Relaxed structures from a DFT study of these cases:
- an O vacancy with added N near the interface of amorphous Al2O3 on amorphous In3GaZn2O8
- an O vacancy near the interface of amorphous Al2O3 on amorphous In3GaZn2O8

They can include metastable forms and reference structures, such as a clean host or a free molecule. Learned potentials proposed many of the starting structures, and made any amorphous part.

A periodic cell (Al52Ga10In30NO157Zn20, charge +2, net moment 1 μB), relaxed in r2SCAN:
270
Lattice="11 0 0 0 11 0 0 0 26.1985" pbc="T T T"
O 9.872 4.802 0.236
In 8.3 3.467 0.405
O 10.71 9.759 0.367
In 2.611 3.665 0.517
O 7.381 9.068 0.503
Zn 3.487 0.221 0.706
O 5.64 7.043 0.66
O 1.302 7.377 0.71
O 6.047 3.187 1.139
Ga 5.834 5.184 1.09
In 3.537 7.325 1.064
Zn 7.297 10.885 1.115
O 3.923 5.123 1.433
In 0.074 5.894 1.516
Zn 0.051 2.452 1.579
O 3.098 9.501 1.586
Zn 1.159 9.122 1.685
O 3.228 1.953 1.806
O 9.192 2.33 1.851
O 1.103 4.028 2.174
O 9.59 7.247 2.205
O 0.734 0.752 2.337
In 7.665 8.004 2.302
O 5.711 10.934 2.372
In 5.362 1.934 2.631
O 8.552 10.313 2.645
O 6.832 5.831 2.651
O 3.947 7.294 3.161
Ga 10.24 10.905 3.165
Ga 2.207 1.427 3.331
Zn 3.785 4.649 3.275
O 0.223 9.307 3.449
In 4.205 9.517 3.426
O 0.673 6.44 3.604
Zn 8.938 2.499 3.757
O 6.2 8.721 3.796
O 7.142 1.846 3.905
O 4.745 3.258 4.004
Ga 10.238 7.648 3.957
O 3.346 0.281 4.237
Zn 8.117 5.363 4.151
In 0.759 4.4 4.308
In 7.172 10.674 4.283
In 5.677 6.727 4.416
Zn 2.392 7.063 4.38
O 9.616 4.201 4.508
O 10.021 1.07 4.558
O 8.439 7.276 4.577
O 1.678 2.516 4.735
O 2.8 5.208 4.79
O 2.87 8.738 5.21
Zn 1.07 9.472 5.316
O 6.605 5.007 5.431
In 6.187 2.826 5.544
O 10.749 8.045 5.77
O 8.515 10.009 5.773
O 6.041 0.394 5.907
Zn 4.088 0.596 6.034
O 4.962 6.927 6.335
Zn 1.228 1.548 6.381
O 4.349 2.506 6.548
In 2.839 4.099 6.547
O 0.726 4.851 6.476
In 9.437 0.681 6.557
In 8.668 8.1 6.606
O 7.975 2.768 6.671
In 9.624 4.151 6.722
O 0.682 10.678 6.809
Zn 0.374 6.668 7.028
O 10.59 2.296 7.149
Zn 5.841 5.45 7.241
In 3.77 8.34 7.176
O 9.376 6.22 7.405
O 4.167 10.376 7.637
O 2.089 2.555 7.832
O 1.71 7.856 7.864
O 7.066 8.587 7.882
In 6.441 10.672 7.877
O 4.098 4.723 8.134
Ga 0.811 9.518 8.266
O 8.366 0.526 8.36
In 4.033 2.474 8.687
In 7.717 2.71 8.791
O 6.77 4.81 8.841
O 5.934 1.612 8.867
O 10.103 9.12 8.858
O 9.492 3.909 9.046
In 0.391 2.892 9.117
Zn 8.55 5.648 9.128
O 4.313 8.056 9.264
Zn 2.249 7.545 9.844
In 6.527 8.116 9.84
O 1.825 9.661 9.816
In 3.984 10.13 9.88
O 10.898 1.101 10.046
O 3.319 1.099 10.12
In 4.791 5.207 10.07
O 6.146 10.173 10.112
In 9.189 10.987 10.182
O 1.812 3.695 10.395
O 8.488 7.142 10.365
Ga 10.134 8.019 10.377
O 0.516 6.879 10.624
Zn 1.519 0.382 10.705
O 4.667 3.243 10.696
O 7.989 1.744 10.825
Zn 5.949 1.598 10.879
O 3.173 6.304 11.069
O 5.99 6.513 11.145
Ga 3.025 2.71 11.536
O 9.801 9.483 11.554
In 1.389 5.256 11.806
O 3.739 9.569 12.016
Zn 7.831 6.444 12.142
O 2.045 1.298 12.317
In 8.973 2.831 12.259
In 4.456 7.496 12.289
O 10.697 3.932 12.394
O 7.839 4.593 12.637
O 5.354 1.231 12.669
O 6.223 8.561 12.726
O 2.888 4.043 12.835
Zn 5.521 10.342 12.82
O 10.012 1.274 13.328
Ga 9.912 8.975 13.329
O 8.698 7.562 13.528
Ga 0.829 1.466 13.624
O 0.633 8.434 13.731
In 2.463 9.52 13.661
O 0.856 5.693 13.931
O 3.384 7.578 14.015
Al 10.893 4.269 14.107
Ga 5.905 2.058 14.184
O 7.762 2.446 14.319
O 5.66 3.89 14.338
Al 7.467 4.296 14.333
Zn 3.817 4.503 14.355
O 1.341 0.006 14.613
In 7.134 8.531 14.6
O 0.862 2.933 14.726
O 6.384 10.505 14.682
Al 0.767 7.109 14.9
O 9.406 9.933 14.855
O 9.402 4.551 15.027
In 9.167 1.076 15.266
O 7.249 5.763 15.393
O 10.241 7.284 15.846
Al 3.634 7.68 15.848
O 3.082 9.439 15.753
O 5.278 1.623 15.924
O 4.047 5.808 15.901
Al 8.959 6.05 15.948
O 5.613 7.738 15.974
O 1.917 6.913 16.195
Al 6.158 0.112 16.297
O 2.991 3.575 16.266
Al 9.797 8.972 16.323
Al 1.833 10.586 16.294
Al 5.746 5.915 16.43
Al 1.202 2.716 16.475
O 8.106 8.464 16.644
O 10.374 2.14 16.729
Al 2.384 5.247 16.707
O 7.837 0.464 16.808
O 2.008 1.221 16.909
Al 4.549 2.938 16.923
O 0.292 9.78 16.96
O 0.638 4.378 17.065
O 5.729 4.249 17.266
Al 9.781 3.682 17.421
O 5.518 9.909 17.411
O 8.894 5.261 17.54
Al 6.548 8.332 17.496
O 8.045 2.982 17.831
O 3.855 7.802 17.883
O 6.62 6.471 18.006
Al 7.274 4.556 18.133
O 2.599 10.347 18.227
Al 7.935 1.327 18.346
Al 4.081 9.469 18.314
O 4.192 2.096 18.416
O 2.551 5.369 18.469
Al 2.525 1.237 18.712
Al 0.852 9.715 18.687
O 1.448 2.7 18.877
Al 2.712 7.027 18.974
Al 1.1 4.474 19.096
O 6.48 0.723 19.161
O 10.178 3.613 19.249
O 1.35 8.092 19.167
O 6.841 8.639 19.248
O 10.188 9.193 19.321
O 9.344 0.995 19.372
O 0.039 5.851 19.468
O 0.812 0.334 19.557
Al 10.892 1.977 19.551
Al 7.243 6.926 19.703
Al 5.058 1.664 19.918
O 7.538 4.835 19.906
Al 10.71 7.541 19.928
Al 9.441 5.178 20.015
O 8.947 6.945 20.09
O 4.536 9.463 20.117
Al 6.4 10.107 20.253
Al 9.506 10.474 20.273
O 3.343 1.021 20.413
O 3.411 6.865 20.59
O 5.946 6.498 20.868
O 5.843 2.965 20.95
O 1.795 4.513 21.062
O 7.988 10.313 21.055
Al 4.846 7.889 21.225
O 0.434 2.066 21.284
Al 6.15 4.756 21.314
Al 1.003 0.347 21.429
O 5.563 0.46 21.352
Al 3.828 10.617 21.45
O 2.127 9.955 21.542
O 0.325 7.437 21.616
O 10.469 10.527 21.727
O 9.765 4.91 21.793
Al 2.971 5.638 21.764
O 6.172 8.896 21.95
Al 6.457 1.754 22.217
Al 1.362 3.21 22.195
O 4.423 4.776 22.343
Al 1.748 8.35 22.403
O 8.173 2.133 22.5
Al 0.193 5.855 22.59
O 3.668 8.294 22.571
Al 7.583 9.643 22.625
Al 8.781 3.802 22.766
O 7.26 4.778 22.785
O 2.809 2.543 23.073
O 1.972 6.396 23.082
O 1.085 0.658 23.32
O 4.028 10.961 23.281
O 0.523 4.162 23.384
O 9.028 8.999 23.434
Al 10.536 10.056 23.401
Al 4.237 3.478 23.533
O 7.07 0.09 23.611
O 5.663 2.425 23.665
O 0.812 8.915 23.836
Al 2.736 0.924 23.889
Al 4.346 7.926 24.115
Al 8.456 1.443 24.209
O 5.607 6.769 24.157
Al 6.93 5.707 24.252
O 10.693 6.494 24.278
O 9.265 3.289 24.407
Al 5.442 10.841 24.388
O 9.9 0.409 24.51
Al 9.501 7.745 24.606
O 7.952 7.018 24.941
O 5.396 9.162 24.861
Al 0.504 1.008 25.044
Al 1.49 6.763 24.997
Al 10.899 4.145 25.077
O 3.111 7.466 25.212
O 4.144 3.47 25.295
O 2.171 0.597 25.518
Al 5.727 2.512 25.609
O 6.752 4.609 25.608
Al 6.516 7.971 25.63
O 7.478 1.701 25.689
O 1.41 5.079 25.689
O 5.015 0.828 25.773
O 0.493 2.576 25.815
N 10.036 8.846 26.063

A periodic cell (Al52Ga10In30NO157Zn20, charge +3), relaxed in r2SCAN:
270
Lattice="11 0 0 0 11 0 0 0 26.1985" pbc="T T T"
In 8.332 3.538 0.333
O 9.841 4.985 0.308
O 10.904 9.136 0.298
In 2.568 3.805 0.493
O 7.531 9.169 0.52
O 5.677 7.073 0.581
Zn 3.457 0.32 0.718
Zn 7.396 0.036 1.112
O 6.055 3.199 1.113
Ga 5.888 5.212 1.091
In 3.635 7.36 1.098
O 3.986 5.148 1.415
Zn 0.07 2.507 1.581
In 0.146 5.98 1.602
O 3.211 9.621 1.613
O 3.234 2.029 1.809
O 9.202 2.377 1.792
O 1.71 7.33 1.829
Zn 1.3 9.227 1.879
O 1.123 4.066 2.197
O 9.678 7.412 2.221
O 0.75 0.78 2.338
O 5.806 0.011 2.379
In 7.767 8.14 2.365
In 5.357 1.993 2.638
O 6.906 5.897 2.621
O 8.604 10.391 2.661
O 4.146 7.289 3.204
Ga 10.272 10.967 3.234
Ga 2.244 1.464 3.324
Zn 3.818 4.752 3.28
In 4.273 9.546 3.446
O 0.23 9.389 3.558
Zn 8.934 2.552 3.695
O 6.271 8.815 3.815
O 7.15 1.921 3.909
O 0.466 6.353 3.853
O 4.777 3.347 4.002
Zn 2.321 7.092 4.043
Ga 10.223 7.716 4.036
Zn 8.167 5.4 4.124
O 3.405 0.326 4.223
In 7.194 10.767 4.28
In 0.752 4.362 4.361
O 9.598 4.194 4.537
In 5.798 6.798 4.453
O 10.021 1.169 4.571
O 8.418 7.326 4.601
O 1.7 2.508 4.751
O 2.768 5.259 4.766
O 2.874 8.699 5.119
O 6.662 5.045 5.442
Zn 1.125 9.481 5.364
In 6.2 2.887 5.546
O 8.53 10.066 5.765
O 6.061 0.447 5.915
O 10.721 8.134 5.854
Zn 4.108 0.64 6.03
Zn 1.232 1.564 6.403
O 5.085 7.008 6.367
O 4.361 2.549 6.539
In 2.857 4.144 6.524
O 0.729 4.84 6.536
In 9.39 0.765 6.553
O 7.975 2.775 6.694
In 9.608 4.178 6.738
In 8.692 8.176 6.67
O 0.729 10.708 6.821
Zn 0.385 6.674 6.971
In 3.755 8.338 7.116
O 10.594 2.324 7.158
Zn 5.871 5.481 7.25
O 9.359 6.24 7.4
O 4.161 10.376 7.594
O 2.102 2.598 7.818
O 1.724 7.871 7.832
O 7.094 8.647 7.927
In 6.428 10.701 7.878
O 4.11 4.77 8.111
Ga 0.805 9.522 8.248
O 8.358 0.54 8.37
In 4.027 2.498 8.677
In 7.708 2.726 8.813
O 6.771 4.812 8.847
O 10.093 9.119 8.829
O 5.924 1.63 8.852
In 0.395 2.923 9.106
O 9.484 3.924 9.054
Zn 8.547 5.665 9.127
O 4.307 8.073 9.23
Zn 2.248 7.548 9.812
O 1.802 9.662 9.807
In 6.506 8.15 9.861
In 3.954 10.126 9.852
O 10.902 1.124 10.029
O 3.314 1.098 10.09
In 4.782 5.211 10.063
O 6.105 10.208 10.12
In 9.204 0.005 10.174
O 1.818 3.711 10.379
O 8.472 7.162 10.356
Ga 10.125 8.025 10.354
O 0.507 6.885 10.588
Zn 1.518 0.394 10.684
O 4.657 3.245 10.678
O 7.974 1.734 10.82
Zn 5.926 1.549 10.86
O 3.164 6.316 11.045
O 5.976 6.523 11.127
Ga 3.019 2.723 11.529
O 9.795 9.489 11.532
In 1.38 5.27 11.784
O 3.715 9.564 12.002
Zn 7.822 6.436 12.124
In 8.958 2.826 12.248
O 2.04 1.307 12.298
O 10.682 3.93 12.35
In 4.437 7.496 12.281
O 7.814 4.585 12.607
O 5.329 1.225 12.656
O 6.21 8.561 12.702
O 2.885 4.064 12.815
Zn 5.496 10.336 12.809
O 9.998 1.258 13.3
Ga 9.9 8.968 13.308
O 8.684 7.561 13.502
Ga 0.811 1.454 13.595
O 0.621 8.436 13.724
In 2.452 9.517 13.66
O 0.829 5.699 13.891
O 3.374 7.571 14.01
Al 10.876 4.269 14.061
Ga 5.887 2.043 14.173
O 7.745 2.433 14.294
O 5.646 3.877 14.321
Al 7.447 4.287 14.304
Zn 3.813 4.497 14.341
O 1.344 0.019 14.611
In 7.116 8.514 14.585
O 0.86 2.94 14.674
O 6.368 10.489 14.67
O 9.395 9.918 14.837
Al 0.756 7.1 14.885
O 9.384 4.54 14.982
In 9.129 1.044 15.235
O 7.234 5.759 15.363
O 10.226 7.265 15.83
Al 3.622 7.672 15.846
O 3.058 9.426 15.75
O 5.263 1.601 15.912
O 4.042 5.797 15.896
Al 8.946 6.025 15.922
O 5.598 7.73 15.968
O 1.905 6.885 16.178
Al 6.136 0.085 16.29
O 2.985 3.554 16.25
Al 9.783 8.956 16.306
Al 1.819 10.58 16.299
Al 1.187 2.695 16.408
Al 5.742 5.907 16.417
O 8.093 8.452 16.628
O 10.353 2.117 16.66
Al 2.408 5.234 16.698
O 7.816 0.432 16.804
O 1.973 1.219 16.931
Al 4.539 2.911 16.919
O 0.275 9.765 16.955
O 0.635 4.332 17.058
O 5.712 4.232 17.244
Al 9.724 3.613 17.392
O 5.499 9.888 17.414
O 8.865 5.205 17.498
Al 6.543 8.319 17.494
O 8.009 2.929 17.828
O 3.84 7.779 17.897
O 6.614 6.455 17.991
Al 7.251 4.519 18.112
O 2.591 10.329 18.232
Al 4.074 9.446 18.341
Al 7.92 1.273 18.354
O 4.195 2.069 18.419
O 2.522 5.347 18.473
Al 2.519 1.226 18.724
Al 0.836 9.688 18.68
O 1.457 2.692 18.961
Al 1.015 4.449 18.962
Al 2.7 7.002 18.99
O 1.327 8.058 19.146
O 6.477 0.66 19.188
O 10.156 3.564 19.2
O 6.852 8.616 19.248
O 10.173 9.163 19.33
O 9.335 0.965 19.389
O 10.979 5.812 19.413
O 0.796 0.306 19.564
Al 10.886 1.955 19.579
Al 7.222 6.895 19.697
Al 5.062 1.608 19.919
O 7.511 4.8 19.879
Al 10.681 7.497 19.902
Al 9.403 5.117 20.004
O 8.922 6.894 20.122
O 4.548 9.422 20.149
Al 6.409 10.059 20.286
Al 9.504 10.443 20.296
O 3.36 0.968 20.418
O 3.36 6.878 20.638
O 5.905 6.452 20.84
O 5.882 2.907 20.927
O 7.993 10.292 21.096
O 1.643 4.604 21.191
O 0.426 2.022 21.319
Al 6.126 4.71 21.282
Al 4.853 7.85 21.289
Al 0.994 0.306 21.418
O 5.572 0.416 21.405
O 2.111 9.919 21.534
Al 3.829 10.566 21.475
O 0.358 7.35 21.56
O 9.768 4.749 21.746
Al 2.973 5.612 21.785
O 10.47 10.481 21.756
O 6.216 8.828 21.97
Al 6.447 1.753 22.221
Al 1.359 3.168 22.216
O 4.367 4.624 22.224
Al 1.783 8.27 22.297
Al 0.255 5.683 22.427
O 8.156 2.093 22.62
O 3.669 8.332 22.602
Al 7.613 9.588 22.655
Al 8.738 3.795 22.827
O 7.213 4.762 22.769
O 2.794 2.446 23.056
O 2.003 6.421 23.099
O 4.006 10.903 23.314
O 1.049 0.562 23.353
Al 4.203 3.421 23.514
O 0.605 4.108 23.452
O 9.085 9.027 23.498
Al 10.609 10.082 23.454
O 5.651 2.401 23.68
O 7.083 10.989 23.702
O 0.826 8.785 23.804
Al 2.711 0.856 23.916
O 5.252 6.496 23.975
O 10.54 6.284 24.053
Al 6.74 5.72 24.198
Al 4.243 7.85 24.183
Al 8.378 1.29 24.26
Al 5.418 10.765 24.405
O 9.268 3.434 24.477
Al 9.437 7.591 24.468
O 9.925 0.427 24.616
Al 1.363 6.946 24.802
O 7.77 7.1 24.771
O 5.403 9.063 24.846
Al 0.483 1.222 25.024
Al 10.844 4.398 25.069
O 4.087 3.45 25.279
O 2.932 7.656 25.323
O 2.095 0.673 25.548
Al 5.687 2.493 25.622
O 6.749 4.666 25.604
O 7.473 1.674 25.741
Al 6.603 8.11 25.73
O 4.992 0.801 25.756
O 0.536 2.784 25.829
O 1.317 5.396 25.788
N 10.861 8.155 25.754

A periodic cell (Al52Ga10In30NO157Zn20, charge +1), relaxed in r2SCAN:
270
Lattice="11 0 0 0 11 0 0 0 26.1985" pbc="T T T"
O 0.559 10.13 0.075
In 8.325 3.54 0.265
O 7.404 9.442 0.305
In 2.58 3.7 0.615
O 5.559 7.079 0.604
Zn 6.83 0.214 0.836
Zn 3.554 0.346 0.765
O 9.311 5.243 0.958
O 5.945 3.16 1.137
Ga 5.733 5.199 1.059
In 3.5 7.42 1.098
O 1.357 7.718 1.17
In 9.18 9.011 1.276
O 3.854 5.179 1.435
In 0.208 5.97 1.494
Zn 0.041 2.437 1.577
O 9.159 2.355 1.714
O 3.262 9.678 1.717
O 3.287 2.031 1.929
Zn 1.308 9.694 1.933
O 1.039 3.973 2.291
O 5.801 0.111 2.482
O 0.832 0.801 2.533
O 9.304 7.437 2.588
O 8.815 10.573 2.594
Zn 8.469 5.634 2.69
In 5.325 2.138 2.813
O 6.537 5.58 2.765
O 3.938 7.259 3.163
Zn 4.118 5.182 3.425
Ga 10.328 0.092 3.512
Ga 2.314 1.525 3.466
Zn 8.849 2.728 3.556
O 0.562 6.509 3.639
O 0.222 9.431 3.617
In 4.285 9.458 3.551
O 7.15 1.96 3.959
O 9.438 4.499 4.042
O 4.705 3.527 4.24
Ga 10.166 7.692 4.21
O 6.16 8.897 4.185
In 7.244 10.694 4.192
O 3.487 0.339 4.292
In 0.642 4.415 4.346
Zn 2.319 7.121 4.301
O 10.037 1.498 4.609
In 6.447 6.867 4.578
O 2.647 5.286 4.825
O 1.77 2.565 4.89
O 8.525 7.109 5.154
O 2.956 8.71 5.23
Zn 1.192 9.488 5.358
O 8.832 10.147 5.602
In 6.32 2.853 5.663
O 6.847 4.968 5.713
O 10.862 8.105 5.932
Zn 4.281 0.482 6.049
O 6.314 0.474 5.994
In 8.958 5 6.104
In 3.178 3.882 6.168
O 0.106 4.849 6.325
O 5.166 6.92 6.275
In 9.189 1.021 6.488
Zn 1.204 1.594 6.532
O 4.507 2.351 6.626
O 8.156 2.932 6.758
O 1.143 10.667 6.846
In 8.881 8.41 6.925
Zn 0.4 6.564 7.105
In 3.897 8.248 7.14
Zn 5.865 5.485 7.334
O 10.639 2.02 7.501
O 4.283 10.295 7.618
O 2.119 2.864 7.726
O 9.402 6.424 7.716
O 1.802 7.765 7.876
In 6.425 10.756 8.012
O 4.181 4.718 8.076
O 7.159 8.742 8.054
Ga 0.936 9.469 8.207
O 8.369 0.545 8.382
In 3.995 2.553 8.708
O 10.181 9.152 8.787
O 5.951 1.718 8.897
In 7.786 2.763 8.861
O 6.832 4.819 8.915
In 0.383 3.045 9.117
Zn 8.636 5.597 9.288
O 4.369 8.042 9.266
O 9.443 3.845 9.708
Zn 2.302 7.507 9.824
O 1.802 9.664 9.835
In 3.936 10.118 9.869
O 3.241 1.09 9.996
In 6.57 8.205 10.004
In 4.839 5.197 10.07
In 9.272 0.066 10.177
O 6.053 10.26 10.204
Ga 10.172 8.044 10.34
O 10.852 1.349 10.359
O 1.861 3.74 10.382
O 8.514 7.205 10.43
O 0.55 6.903 10.608
Zn 1.483 0.439 10.668
O 4.643 3.239 10.715
Zn 5.963 1.59 10.907
O 7.958 1.654 10.869
O 3.217 6.301 11.061
O 6.025 6.485 11.175
O 9.866 9.515 11.51
Ga 3.016 2.736 11.566
In 1.442 5.307 11.841
In 9.232 2.937 11.859
O 3.721 9.538 12.001
Zn 7.893 6.367 12.15
O 2.093 1.291 12.317
In 4.489 7.482 12.3
O 10.851 4.004 12.402
O 7.941 4.51 12.568
O 6.257 8.603 12.617
O 5.278 1.248 12.673
O 2.902 4.069 12.846
Zn 5.495 10.364 12.782
O 10.006 1.397 13.284
Ga 9.917 8.972 13.292
O 8.695 7.571 13.487
Ga 0.824 1.445 13.598
In 2.445 9.479 13.637
O 0.619 8.381 13.713
O 0.917 5.664 14.01
O 3.397 7.542 13.998
Al 10.949 4.231 14.13
Ga 5.875 2.07 14.181
O 5.673 3.914 14.228
Al 7.526 4.219 14.263
O 7.689 2.415 14.445
Zn 3.839 4.5 14.363
In 7.122 8.516 14.553
O 6.329 10.456 14.647
O 1.294 10.955 14.57
O 0.906 2.887 14.734
O 9.397 9.932 14.806
Al 0.744 7.096 14.933
O 9.422 4.517 14.969
In 9.132 1.088 15.205
O 7.265 5.717 15.325
O 3.051 9.402 15.71
O 10.199 7.26 15.839
Al 3.631 7.652 15.842
O 5.228 1.586 15.904
O 4.037 5.78 15.891
Al 8.96 5.975 15.918
O 5.61 7.696 15.917
O 1.91 6.903 16.212
Al 6.128 0.077 16.262
O 2.985 3.539 16.273
Al 9.753 8.965 16.291
Al 1.801 10.536 16.261
Al 5.761 5.864 16.369
Al 1.2 2.657 16.495
O 8.067 8.479 16.602
O 10.364 2.081 16.698
Al 2.36 5.208 16.677
O 7.807 0.412 16.777
O 2.028 1.156 16.874
Al 4.524 2.885 16.933
O 0.264 9.735 16.934
O 0.619 4.33 17.049
O 5.725 4.194 17.209
Al 9.759 3.594 17.426
O 5.483 9.868 17.374
O 8.87 5.171 17.495
Al 6.524 8.296 17.464
O 8.023 2.898 17.842
O 3.846 7.778 17.839
O 6.608 6.428 17.949
Al 7.255 4.478 18.101
O 2.568 10.277 18.212
Al 7.899 1.237 18.335
Al 4.071 9.434 18.321
O 4.181 2.044 18.428
O 2.528 5.328 18.43
Al 2.515 1.154 18.699
Al 0.811 9.645 18.67
O 1.403 2.599 18.806
Al 2.688 6.992 18.91
Al 1.089 4.402 19.072
O 1.304 8.02 19.145
O 6.449 0.624 19.166
O 10.163 3.524 19.23
O 6.814 8.583 19.221
O 10.136 9.122 19.29
O 9.307 0.912 19.37
Al 10.866 1.881 19.544
O 0.012 5.772 19.48
O 0.769 0.237 19.563
Al 7.202 6.856 19.666
Al 5.043 1.571 19.93
O 7.492 4.774 19.865
Al 10.65 7.468 19.915
Al 9.413 5.078 20.022
O 8.903 6.85 20.057
O 4.514 9.409 20.117
Al 6.364 10.03 20.266
Al 9.466 10.388 20.273
O 3.335 0.914 20.393
O 3.42 6.825 20.504
O 5.916 6.436 20.84
O 5.891 2.876 20.911
O 1.832 4.343 20.868
O 7.949 10.249 21.07
Al 4.803 7.809 21.244
O 0.418 1.943 21.287
Al 6.101 4.687 21.27
O 5.544 0.401 21.397
Al 0.941 0.229 21.462
O 2.061 9.857 21.54
Al 3.772 10.512 21.477
Al 2.944 5.527 21.586
O 0.157 7.455 21.622
O 10.402 10.444 21.749
O 9.754 4.729 21.751
O 6.142 8.805 21.93
Al 1.38 3.137 22.069
O 4.359 4.602 22.149
Al 6.418 1.748 22.236
Al 1.708 8.181 22.363
Al 0.159 5.815 22.578
O 3.628 8.3 22.557
Al 7.539 9.53 22.618
O 8.118 2.151 22.707
O 7.142 4.791 22.795
O 1.942 6.346 22.776
Al 8.701 3.885 22.898
O 2.784 2.453 22.956
O 0.688 4.106 23.312
O 3.946 10.923 23.307
O 1.023 0.459 23.445
O 8.976 8.89 23.412
Al 10.46 9.98 23.429
Al 4.141 3.458 23.492
O 7.011 10.96 23.645
O 5.569 2.399 23.662
O 0.769 8.815 23.843
Al 2.657 0.938 23.873
O 10.177 6.087 24.023
O 4.988 6.366 24.066
Al 8.32 1.164 24.226
Al 6.546 5.71 24.216
Al 4.103 7.824 24.17
Al 9.237 7.455 24.444
Al 5.352 10.722 24.364
O 9.293 3.613 24.546
O 9.8 0.276 24.553
O 7.535 7.091 24.79
O 5.322 9.021 24.793
Al 0.011 4.057 24.92
Al 0.502 0.719 25.291
O 4.02 3.417 25.272
O 2.818 7.996 25.341
O 2.337 0.891 25.568
O 7.441 1.757 25.642
Al 5.669 2.572 25.581
O 6.599 4.571 25.573
Al 1.071 8.439 25.62
O 5.154 0.734 25.818
O 0.289 2.43 25.804
Al 6.486 8.148 25.8
N 10.194 8.067 25.902
O 1.09 4.98 25.992
